Relaxed crystal structures

CsPbI3 (Pm-3m), relaxed in PBE:
{"group": "Pm-3m", "cell": {"a": 6.396}, "sites": [["Cs", "1b", 0.5, 0.5, 0.5], ["Pb", "1a", 0, 0, 0], ["I", "3d", 0.5, 0, 0]]}

Cs2NaI7 (I4/mmm), relaxed in r2SCAN+rVV10:
{"group": "I4/mmm", "cell": {"a": 8.473, "c": 13.349}, "sites": [["Cs", "4d", 0, 0.5, 0.25], ["Na", "2a", 0, 0, 0], ["I", "2b", 0, 0, 0.5], ["I", "8h", 0.2587, 0.2587, 0], ["I", "4e", 0, 0, 0.2188]]}

CsTlI4 (I4/mcm), relaxed in r2SCAN+rVV10:
{"group": "I4/mcm", "cell": {"a": 8.56, "c": 16.291}, "sites": [["Cs", "4a", 0, 0, 0.25], ["Tl", "4d", 0, 0.5, 0], ["I", "16l", 0.1731, 0.6731, 0.1222]]}

CsSn2I6 (Fd-3m), relaxed in r2SCAN+rVV10:
{"group": "Fd-3m", "origin": 2, "cell": {"a": 15.783}, "sites": [["Cs", "8b", 0.375, 0.375, 0.375], ["Sn", "16c", 0, 0, 0], ["I", "48f", 0.3272, 0.125, 0.125]]}
